Relaxed structures from a DFT study of these cases:
- Ni in place of one Al atom in the top plane of the Al/Ir-terminated IrAl(110) surface
- Ni in place of one Al atom 2.2 Å below the Al/Ir-terminated IrAl(110) surface
- Ni in place of one Al atom 4.4 Å below the Al/Ir-terminated IrAl(110) surface

They can include metastable forms, forms that only their symmetry keeps from distorting, and reference structures, such as a clean host or a free molecule. Many lattices were held, and may come from another functional. Learned potentials proposed many of the starting structures, and made any amorphous part.

A slab (23 Al, 24 Ir and 1 Ni atoms), relaxed in rev-vdW-DF2 with the first 16 atoms held:
48
Lattice="7.3646 0 0 -2.4549 6.9434 0 0 0 24.1" pbc="T T F"
Al 3.682 0 5.5
Ir 6.137 0.868 5.5
Al 1.227 1.736 5.5
Ir 3.682 2.604 5.5
Al -1.227 3.472 5.5
Ir 1.227 4.34 5.5
Al 3.682 5.207 5.5
Ir -1.227 6.075 5.5
Al 0 0 7.626
Ir 2.455 0.868 7.626
Al 4.91 1.736 7.626
Ir 0 2.604 7.626
Al 2.455 3.472 7.626
Ir 4.91 4.34 7.626
Al 0 5.207 7.626
Ir 2.455 6.075 7.626
Al 3.684 0.001 9.736
Al 1.228 1.736 9.737
Al -1.226 3.473 9.736
Al 3.684 5.21 9.737
Ir 6.138 0.87 9.754
Ir 3.684 2.605 9.751
Ir 1.229 4.341 9.751
Ir -1.225 6.077 9.754
Al 0.003 0.003 11.9
Ir 2.457 0.867 11.854
Al 4.908 1.743 11.897
Ir 0 2.605 11.854
Al 2.459 3.475 11.89
Ir 4.917 4.345 11.854
Al 0.008 5.207 11.897
Ir 2.459 6.083 11.854
Al 3.686 0.004 14.035
Ir 6.133 0.878 13.953
Al 1.234 1.744 14.013
Ir 3.682 2.611 13.956
Al -1.224 3.475 14.035
Ir 1.237 4.34 13.956
Al 3.683 5.207 14.014
Ir -1.215 6.073 13.953
Ir 2.425 0.871 16.006
Ir 0.013 2.575 16.007
Ir 4.905 4.375 16.007
Ir 2.491 6.081 16.006
Ni 2.458 3.475 16.172
Al 0.003 0.004 16.252
Al 4.87 1.77 16.258
Al 0.046 5.181 16.258

A slab (23 Al, 24 Ir and 1 Ni atoms), relaxed in rev-vdW-DF2 with the first 16 atoms held:
48
Lattice="7.3646 0 0 -2.4549 6.9434 0 0 0 24.1" pbc="T T F"
Al 3.682 0 5.5
Ir 6.137 0.868 5.5
Al 1.227 1.736 5.5
Ir 3.682 2.604 5.5
Al -1.227 3.472 5.5
Ir 1.227 4.34 5.5
Al 3.682 5.207 5.5
Ir -1.227 6.075 5.5
Al 0 0 7.626
Ir 2.455 0.868 7.626
Al 4.91 1.736 7.626
Ir 0 2.604 7.626
Al 2.455 3.472 7.626
Ir 4.91 4.34 7.626
Al 0 5.207 7.626
Ir 2.455 6.075 7.626
Al 3.682 0 9.74
Ir 6.135 0.867 9.744
Al 1.225 1.738 9.744
Ir 3.682 2.601 9.744
Al -1.227 3.472 9.745
Ir 1.228 4.343 9.745
Al 3.685 5.206 9.744
Ir -1.224 6.077 9.744
Al 0.001 0.001 11.885
Ir 2.464 0.863 11.85
Al 4.924 1.756 11.906
Ir 0.01 2.598 11.852
Al 2.456 3.473 11.885
Ir 4.902 4.347 11.852
Al -0.013 5.189 11.906
Ir 2.447 6.082 11.85
Ir 6.15 0.882 13.941
Ir 3.692 2.62 13.941
Ir 1.221 4.326 13.941
Ir -1.238 6.064 13.941
Al 3.684 0.001 14.032
Al 1.238 1.73 14.011
Ni -1.226 3.473 14.002
Al 3.674 5.215 14.011
Ir 2.442 0.88 16.028
Ir 0.012 2.598 15.991
Ir 4.901 4.348 15.991
Ir 2.471 6.067 16.028
Al 4.916 1.742 16.211
Al -0.002 5.204 16.21
Al 0.002 0.001 16.291
Al 2.457 3.473 16.291

A slab (23 Al, 24 Ir and 1 Ni atoms), relaxed in rev-vdW-DF2 with the first 16 atoms held:
48
Lattice="7.3646 0 0 -2.4549 6.9434 0 0 0 24.1" pbc="T T F"
Al 3.682 0 5.5
Ir 6.137 0.868 5.5
Al 1.227 1.736 5.5
Ir 3.682 2.604 5.5
Al -1.227 3.472 5.5
Ir 1.227 4.34 5.5
Al 3.682 5.207 5.5
Ir -1.227 6.075 5.5
Al 0 0 7.626
Ir 2.455 0.868 7.626
Al 4.91 1.736 7.626
Ir 0 2.604 7.626
Al 2.455 3.472 7.626
Ir 4.91 4.34 7.626
Al 0 5.207 7.626
Ir 2.455 6.075 7.626
Ir 6.129 0.873 9.739
Ir 3.676 2.608 9.734
Al -1.228 3.471 9.742
Ir 1.234 4.334 9.734
Ir -1.22 6.069 9.739
Al 1.227 6.943 9.742
Al 1.213 1.716 9.76
Al 3.696 5.227 9.761
Ir 2.458 0.868 11.851
Al 4.917 1.729 11.877
Ir 0 2.606 11.85
Al 2.455 3.47 11.879
Ir 4.909 4.334 11.851
Al -0.008 5.212 11.877
Ir 2.451 6.072 11.851
Ni -2.455 6.942 11.859
Ir 6.134 0.87 13.926
Ir 3.677 2.607 13.944
Ir 1.234 4.335 13.945
Ir -1.223 6.073 13.926
Al 1.215 1.717 14.005
Al -1.227 3.47 14.017
Al 3.696 5.225 14.004
Al 1.227 6.942 14.017
Ir 2.462 0.872 16.017
Ir 0.002 2.612 16.017
Ir 4.909 4.331 16.016
Ir 2.448 6.071 16.015
Al 4.911 1.734 16.244
Al -0.001 5.208 16.244
Al -2.455 6.943 16.225
Al 2.455 3.471 16.257
